Relaxed structures from a DFT study of W on Mo's site at the top of the slip by 1/2[11-1] on (112) in Mo (Im-3m)

They can include metastable forms and reference structures, such as a clean host or a free molecule. Learned potentials proposed many of the starting structures, and made any amorphous part.

A guest at one site (Mo101W), relaxed in r2SCAN with the slip held:
102
Lattice="0 -8.9119 0 8.1861 4.4559 0 0.6458 -2.228 22.0509" pbc="T T T"
Mo 0.91 -6.684 0.544
Mo 3.638 -6.684 0.545
Mo 0.909 -2.228 0.544
Mo 3.638 -2.228 0.545
Mo 6.367 -2.228 0.544
Mo 6.367 2.228 0.544
Mo 1.819 -4.456 1.831
Mo 4.548 -4.456 1.831
Mo 7.276 -4.456 1.831
Mo 1.819 0 1.831
Mo 4.548 0 1.83
Mo 7.276 0 1.831
Mo 2.729 -6.684 3.118
Mo 2.729 -2.228 3.118
Mo 5.457 -2.228 3.119
Mo 8.186 -2.228 3.119
Mo 5.457 2.229 3.119
Mo 8.186 2.228 3.119
Mo 0.909 -8.912 4.405
Mo 0.909 -4.456 4.405
Mo 3.638 -4.456 4.407
Mo 6.368 -4.456 4.407
Mo 3.638 0 4.406
Mo 6.367 0 4.407
Mo 1.819 -6.683 5.691
Mo 4.548 -6.683 5.693
Mo 1.819 -2.229 5.691
Mo 4.549 -2.229 5.693
Mo 7.276 -2.228 5.692
Mo 7.276 2.228 5.692
Mo 2.727 -4.456 6.962
Mo 5.456 -4.456 6.966
Mo 8.186 -4.456 6.965
Mo 2.731 0 6.961
Mo 5.459 0 6.964
Mo 8.185 0 6.963
Mo 0.91 -6.685 8.249
Mo 0.91 -2.227 8.25
Mo 3.638 -6.684 8.255
Mo 3.638 -2.227 8.255
Mo 6.367 -2.229 8.253
Mo 6.367 2.229 8.254
W 1.822 -8.912 9.532
Mo 1.814 -4.456 9.534
Mo 4.539 -4.456 9.533
Mo 7.281 -4.456 9.537
Mo 4.549 0 9.537
Mo 7.282 0 9.532
Mo 1.555 -6.68 11.036
Mo 4.289 -6.683 11.038
Mo 1.554 -2.233 11.036
Mo 4.289 -2.228 11.038
Mo 7.009 -2.225 11.038
Mo 7.008 2.225 11.038
Mo 2.464 -8.912 12.31
Mo 2.465 -4.456 12.321
Mo 5.194 -4.456 12.318
Mo 7.921 -4.456 12.319
Mo 5.195 0 12.321
Mo 7.922 0 12.32
Mo 0.645 -6.684 13.607
Mo 3.375 -6.683 13.606
Mo 6.103 -6.684 13.608
Mo 0.646 -2.228 13.607
Mo 3.375 -2.229 13.606
Mo 6.103 -2.228 13.607
Mo 1.556 -8.912 14.877
Mo 1.555 -4.456 14.878
Mo 4.284 -4.456 14.878
Mo 7.013 -4.456 14.876
Mo 4.283 0 14.877
Mo 7.013 0 14.878
Mo 2.465 -6.684 16.163
Mo 5.193 -6.684 16.164
Mo 2.465 -2.228 16.164
Mo 5.193 -2.227 16.164
Mo 7.923 -2.228 16.164
Mo 7.923 2.228 16.164
Mo 0.646 -8.912 17.451
Mo 3.374 -8.912 17.452
Mo 0.646 -4.456 17.452
Mo 3.374 -4.456 17.451
Mo 6.103 -4.456 17.451
Mo 6.103 0 17.451
Mo 1.555 -6.684 18.739
Mo 4.284 -6.684 18.739
Mo 7.013 -6.684 18.739
Mo 1.555 -2.228 18.739
Mo 4.284 -2.228 18.739
Mo 7.013 -2.228 18.739
Mo 2.465 -8.912 20.025
Mo 2.465 -4.456 20.025
Mo 5.194 -4.456 20.025
Mo 7.922 -4.456 20.026
Mo 5.194 0 20.026
Mo 7.922 0 20.026
Mo 0.646 -6.684 21.311
Mo 3.375 -6.684 21.311
Mo 6.103 -6.684 21.31
Mo 0.646 -2.228 21.31
Mo 3.375 -2.228 21.31
Mo 6.103 -2.228 21.31

A guest at one site (Mo101W), relaxed in r2SCAN with the slip held:
102
Lattice="0 -8.9119 0 8.1861 4.4559 0 0.6458 -2.228 22.0509" pbc="T T T"
Mo 0.909 -6.684 0.545
Mo 3.639 -6.684 0.544
Mo 0.91 -2.228 0.544
Mo 3.639 -2.228 0.544
Mo 6.367 -2.228 0.544
Mo 6.367 2.228 0.544
Mo 1.819 -4.456 1.831
Mo 4.548 -4.455 1.831
Mo 7.276 -4.456 1.831
Mo 1.819 0 1.831
Mo 4.548 0 1.831
Mo 7.276 0 1.831
Mo 2.729 -6.684 3.118
Mo 2.728 -2.228 3.119
Mo 5.458 -2.228 3.119
Mo 8.186 -2.228 3.118
Mo 5.457 2.228 3.119
Mo 8.186 2.228 3.118
Mo 0.91 -8.913 4.405
Mo 0.91 -4.455 4.405
Mo 3.639 -4.455 4.406
Mo 6.366 -4.456 4.407
Mo 3.639 -0.001 4.406
Mo 6.366 0 4.406
Mo 1.821 -6.684 5.69
Mo 4.549 -6.684 5.693
Mo 1.819 -2.228 5.692
Mo 4.546 -2.228 5.693
Mo 7.277 -2.228 5.695
Mo 7.276 2.228 5.692
Mo 2.728 -4.457 6.965
Mo 5.457 -4.457 6.965
Mo 8.187 -4.456 6.962
Mo 2.728 0.001 6.965
Mo 5.457 0.001 6.965
Mo 8.187 0 6.962
Mo 6.362 -2.228 8.25
W 0.907 -6.684 8.258
Mo 3.639 -6.684 8.255
Mo 0.911 -2.228 8.254
Mo 3.638 -2.228 8.252
Mo 6.373 2.228 8.251
Mo 1.815 -8.913 9.534
Mo 1.814 -4.454 9.534
Mo 4.549 -4.457 9.534
Mo 7.28 -4.454 9.535
Mo 4.549 0.001 9.534
Mo 7.28 -0.002 9.535
Mo 1.559 -6.684 11.038
Mo 4.285 -6.684 11.04
Mo 1.554 -2.228 11.039
Mo 4.282 -2.228 11.035
Mo 7.015 -2.228 11.032
Mo 7.009 2.228 11.037
Mo 2.465 -8.912 12.321
Mo 2.465 -4.456 12.321
Mo 5.194 -4.455 12.317
Mo 7.922 -4.456 12.318
Mo 5.194 -0.001 12.317
Mo 7.922 0 12.318
Mo 0.645 -6.684 13.607
Mo 3.375 -6.684 13.606
Mo 6.104 -6.684 13.606
Mo 0.645 -2.228 13.607
Mo 3.375 -2.228 13.606
Mo 6.103 -2.228 13.605
Mo 1.555 -8.912 14.878
Mo 1.555 -4.456 14.878
Mo 4.284 -4.456 14.878
Mo 7.013 -4.456 14.877
Mo 4.284 0 14.878
Mo 7.012 0 14.877
Mo 2.465 -6.684 16.164
Mo 5.194 -6.684 16.164
Mo 2.465 -2.228 16.164
Mo 5.194 -2.228 16.163
Mo 7.922 -2.228 16.163
Mo 7.922 2.228 16.163
Mo 0.646 -8.912 17.451
Mo 3.375 -8.912 17.451
Mo 0.646 -4.456 17.451
Mo 3.374 -4.456 17.451
Mo 6.103 -4.456 17.451
Mo 6.103 0 17.451
Mo 1.556 -6.684 18.739
Mo 4.284 -6.684 18.739
Mo 7.012 -6.684 18.739
Mo 1.555 -2.228 18.739
Mo 4.284 -2.228 18.739
Mo 7.013 -2.228 18.739
Mo 2.465 -8.912 20.025
Mo 2.465 -4.456 20.025
Mo 5.193 -4.456 20.025
Mo 7.922 -4.456 20.025
Mo 5.193 0 20.025
Mo 7.922 0 20.025
Mo 0.646 -6.684 21.31
Mo 3.374 -6.684 21.31
Mo 6.103 -6.684 21.31
Mo 0.646 -2.228 21.31
Mo 3.374 -2.228 21.31
Mo 6.103 -2.228 21.31

A guest at one site (Mo101W), relaxed in r2SCAN with the slip held:
102
Lattice="0 -8.9119 0 8.1861 4.4559 0 0.6458 -2.228 22.0509" pbc="T T T"
Mo 0.91 -6.684 0.544
Mo 3.638 -6.684 0.544
Mo 0.909 -2.228 0.544
Mo 3.638 -2.228 0.544
Mo 6.367 -2.229 0.544
Mo 6.367 2.229 0.544
Mo 1.819 -4.456 1.831
Mo 4.548 -4.456 1.831
Mo 7.277 -4.456 1.832
Mo 1.819 0 1.83
Mo 4.548 0 1.829
Mo 7.276 0 1.831
Mo 2.729 -6.683 3.118
Mo 2.729 -2.229 3.118
Mo 5.458 -2.228 3.119
Mo 8.186 -2.228 3.118
Mo 5.457 2.228 3.119
Mo 8.186 2.228 3.118
Mo 0.91 -8.912 4.408
Mo 0.909 -4.456 4.406
Mo 3.638 -4.456 4.406
Mo 6.366 -4.456 4.406
Mo 3.639 0 4.405
Mo 6.368 0 4.406
Mo 1.819 -6.683 5.691
Mo 4.548 -6.685 5.695
Mo 1.819 -2.229 5.691
Mo 4.548 -2.227 5.695
Mo 7.276 -2.227 5.693
Mo 7.276 2.226 5.693
Mo 2.73 -4.456 6.965
Mo 5.457 -4.456 6.963
Mo 8.184 -4.456 6.963
W 2.728 0 6.965
Mo 5.459 0 6.965
Mo 8.187 0 6.964
Mo 0.909 -6.685 8.252
Mo 3.638 -6.682 8.253
Mo 0.909 -2.227 8.252
Mo 3.638 -2.23 8.253
Mo 6.368 -2.228 8.253
Mo 6.367 2.229 8.253
Mo 1.816 -8.912 9.538
Mo 1.818 -4.456 9.535
Mo 4.556 -4.456 9.536
Mo 7.274 -4.456 9.534
Mo 4.541 0 9.532
Mo 7.281 0 9.536
Mo 1.556 -6.679 11.038
Mo 4.284 -6.686 11.037
Mo 1.556 -2.233 11.038
Mo 4.284 -2.226 11.037
Mo 7.012 -2.23 11.037
Mo 7.012 2.23 11.037
Mo 2.464 -8.912 12.32
Mo 2.466 -4.456 12.32
Mo 5.192 -4.456 12.318
Mo 7.923 -4.456 12.317
Mo 5.195 0 12.317
Mo 7.921 0 12.319
Mo 0.645 -6.684 13.606
Mo 3.375 -6.684 13.607
Mo 6.103 -6.684 13.606
Mo 0.646 -2.228 13.606
Mo 3.375 -2.228 13.606
Mo 6.103 -2.228 13.606
Mo 1.555 -8.912 14.877
Mo 1.555 -4.456 14.878
Mo 4.284 -4.456 14.878
Mo 7.013 -4.456 14.877
Mo 4.284 0 14.877
Mo 7.013 0 14.877
Mo 2.465 -6.684 16.163
Mo 5.194 -6.684 16.163
Mo 2.465 -2.228 16.163
Mo 5.194 -2.228 16.163
Mo 7.922 -2.228 16.163
Mo 7.922 2.228 16.163
Mo 0.646 -8.912 17.451
Mo 3.375 -8.912 17.451
Mo 0.646 -4.456 17.451
Mo 3.374 -4.456 17.451
Mo 6.103 -4.456 17.451
Mo 6.103 0 17.451
Mo 1.555 -6.684 18.739
Mo 4.284 -6.684 18.739
Mo 7.013 -6.684 18.739
Mo 1.555 -2.228 18.739
Mo 4.284 -2.228 18.739
Mo 7.013 -2.228 18.739
Mo 2.465 -8.912 20.025
Mo 2.465 -4.456 20.025
Mo 5.194 -4.456 20.025
Mo 7.922 -4.456 20.025
Mo 5.193 0 20.025
Mo 7.922 0 20.025
Mo 0.646 -6.684 21.31
Mo 3.375 -6.684 21.31
Mo 6.104 -6.684 21.31
Mo 0.646 -2.228 21.31
Mo 3.374 -2.228 21.31
Mo 6.103 -2.228 21.31

A guest at one site (Mo101W), relaxed in r2SCAN with the slip held:
102
Lattice="0 -8.9119 0 8.1861 4.4559 0 0.6458 -2.228 22.0509" pbc="T T T"
W 0.91 -6.684 0.545
Mo 3.64 -6.684 0.545
Mo 0.91 -2.228 0.545
Mo 3.637 -2.228 0.545
Mo 6.365 -2.228 0.545
Mo 6.368 2.228 0.544
Mo 1.819 -4.455 1.833
Mo 4.548 -4.455 1.832
Mo 7.277 -4.455 1.831
Mo 1.819 -0.001 1.833
Mo 4.548 -0.001 1.832
Mo 7.276 -0.001 1.831
Mo 2.728 -6.684 3.119
Mo 2.729 -2.228 3.121
Mo 5.457 -2.228 3.121
Mo 8.186 -2.228 3.121
Mo 5.458 2.228 3.119
Mo 8.186 2.228 3.12
Mo 0.909 -8.912 4.409
Mo 0.909 -4.455 4.409
Mo 3.638 -4.456 4.408
Mo 6.367 -4.456 4.408
Mo 3.638 0 4.408
Mo 6.367 0 4.408
Mo 1.819 -6.684 5.695
Mo 4.548 -6.684 5.694
Mo 1.819 -2.228 5.695
Mo 4.548 -2.228 5.695
Mo 7.276 -2.228 5.696
Mo 7.277 2.228 5.694
Mo 2.729 -4.456 6.965
Mo 5.458 -4.456 6.965
Mo 8.186 -4.456 6.966
Mo 2.729 0 6.965
Mo 5.458 0 6.965
Mo 8.186 0 6.966
Mo 0.91 -6.684 8.254
Mo 3.638 -6.684 8.254
Mo 0.91 -2.228 8.254
Mo 3.638 -2.228 8.254
Mo 6.367 -2.228 8.254
Mo 6.367 2.228 8.254
Mo 1.819 -8.912 9.534
Mo 1.819 -4.456 9.534
Mo 4.548 -4.456 9.534
Mo 7.277 -4.456 9.534
Mo 4.548 0 9.534
Mo 7.277 0 9.534
Mo 1.555 -6.684 11.037
Mo 4.284 -6.684 11.037
Mo 1.555 -2.228 11.037
Mo 4.284 -2.228 11.037
Mo 7.013 -2.228 11.037
Mo 7.013 2.228 11.037
Mo 2.465 -8.912 12.317
Mo 2.465 -4.456 12.317
Mo 5.193 -4.456 12.317
Mo 7.922 -4.456 12.317
Mo 5.194 0 12.317
Mo 7.922 0 12.317
Mo 0.646 -6.684 13.605
Mo 3.374 -6.684 13.605
Mo 6.103 -6.684 13.605
Mo 0.646 -2.228 13.605
Mo 3.374 -2.228 13.605
Mo 6.103 -2.228 13.605
Mo 1.555 -8.912 14.876
Mo 1.555 -4.456 14.876
Mo 4.284 -4.456 14.876
Mo 7.013 -4.456 14.876
Mo 4.284 0 14.876
Mo 7.013 0 14.876
Mo 2.465 -6.684 16.162
Mo 5.193 -6.683 16.163
Mo 2.465 -2.228 16.162
Mo 5.193 -2.228 16.163
Mo 7.922 -2.228 16.163
Mo 7.922 2.228 16.163
Mo 3.375 -8.912 17.449
Mo 6.103 0 17.45
Mo 0.646 -8.912 17.45
Mo 0.645 -4.456 17.45
Mo 3.374 -4.456 17.45
Mo 6.103 -4.456 17.451
Mo 1.556 -6.683 18.737
Mo 4.284 -6.684 18.738
Mo 7.013 -6.684 18.738
Mo 1.555 -2.229 18.737
Mo 4.284 -2.228 18.739
Mo 7.013 -2.228 18.738
Mo 2.465 -8.912 20.024
Mo 2.465 -4.456 20.025
Mo 5.193 -4.456 20.026
Mo 7.923 -4.456 20.026
Mo 5.194 0 20.024
Mo 7.922 0 20.024
Mo 0.646 -6.683 21.309
Mo 3.375 -6.684 21.311
Mo 6.103 -6.685 21.31
Mo 0.646 -2.229 21.309
Mo 3.375 -2.227 21.311
Mo 6.103 -2.227 21.31

A guest at one site (Mo101W), relaxed in r2SCAN with the slip held:
102
Lattice="0 -8.9119 0 8.1861 4.4559 0 0.6458 -2.228 22.0509" pbc="T T T"
Mo 0.909 -6.685 0.546
Mo 3.638 -6.685 0.545
Mo 0.909 -2.227 0.546
Mo 3.639 -2.227 0.545
Mo 6.367 -2.227 0.544
Mo 6.367 2.227 0.544
Mo 1.819 -4.456 1.831
Mo 4.548 -4.456 1.831
Mo 7.277 -4.456 1.832
Mo 1.82 0 1.833
Mo 4.547 0 1.833
Mo 7.276 0 1.833
Mo 2.729 -6.684 3.12
Mo 2.729 -2.228 3.12
Mo 5.457 -2.228 3.12
Mo 8.186 -2.229 3.121
Mo 5.457 2.228 3.12
Mo 8.186 2.229 3.121
Mo 0.91 -8.912 4.408
Mo 0.91 -4.456 4.408
Mo 3.638 -4.456 4.407
Mo 6.367 -4.456 4.408
Mo 3.638 0 4.408
Mo 6.367 0 4.409
Mo 1.819 -6.684 5.694
Mo 4.548 -6.683 5.694
Mo 1.819 -2.228 5.694
Mo 4.548 -2.228 5.694
Mo 7.276 -2.228 5.695
Mo 7.276 2.228 5.695
Mo 2.729 -4.456 6.965
Mo 5.457 -4.456 6.965
Mo 8.186 -4.456 6.965
Mo 2.729 0 6.965
Mo 5.457 0 6.966
Mo 8.186 0 6.965
Mo 0.91 -6.684 8.254
Mo 3.638 -6.684 8.254
Mo 0.91 -2.228 8.254
Mo 3.638 -2.228 8.254
Mo 6.367 -2.228 8.254
Mo 6.367 2.228 8.254
Mo 1.819 -8.912 9.534
Mo 1.819 -4.456 9.533
Mo 4.548 -4.456 9.534
Mo 7.276 -4.456 9.534
Mo 4.548 0 9.534
Mo 7.276 0 9.534
Mo 1.555 -6.684 11.037
Mo 4.284 -6.684 11.036
Mo 1.555 -2.228 11.037
Mo 4.284 -2.228 11.037
Mo 7.013 -2.228 11.037
Mo 7.013 2.228 11.037
Mo 2.465 -8.912 12.317
Mo 2.465 -4.456 12.317
Mo 5.194 -4.456 12.317
Mo 7.922 -4.456 12.317
Mo 5.194 0 12.317
Mo 7.922 0 12.317
Mo 0.646 -6.684 13.605
Mo 3.375 -6.684 13.605
Mo 6.103 -6.684 13.605
Mo 0.646 -2.228 13.605
Mo 3.375 -2.228 13.605
Mo 6.103 -2.228 13.605
Mo 1.555 -8.912 14.875
Mo 1.555 -4.456 14.875
Mo 4.284 -4.456 14.876
Mo 7.013 -4.456 14.876
Mo 4.284 0 14.876
Mo 7.013 0 14.876
Mo 2.465 -6.684 16.161
Mo 5.194 -6.684 16.162
Mo 2.465 -2.228 16.163
Mo 5.194 -2.228 16.163
Mo 7.922 -2.228 16.163
Mo 7.922 2.228 16.162
Mo 0.646 -8.912 17.449
Mo 0.646 -4.455 17.449
Mo 3.374 -8.912 17.451
Mo 3.374 -4.456 17.45
Mo 6.103 -4.456 17.45
Mo 6.103 0 17.45
Mo 1.556 -6.684 18.737
Mo 4.285 -6.684 18.737
Mo 7.012 -6.684 18.737
Mo 1.555 -2.228 18.738
Mo 4.283 -2.228 18.739
Mo 7.013 -2.228 18.739
Mo 2.465 -8.911 20.026
Mo 2.465 -4.457 20.026
Mo 5.193 -4.457 20.025
Mo 7.922 -4.457 20.024
Mo 5.193 0.001 20.025
Mo 7.922 0.001 20.024
W 0.646 -6.684 21.311
Mo 3.377 -6.684 21.311
Mo 6.105 -6.684 21.31
Mo 0.646 -2.228 21.311
Mo 3.373 -2.228 21.311
Mo 6.101 -2.228 21.311
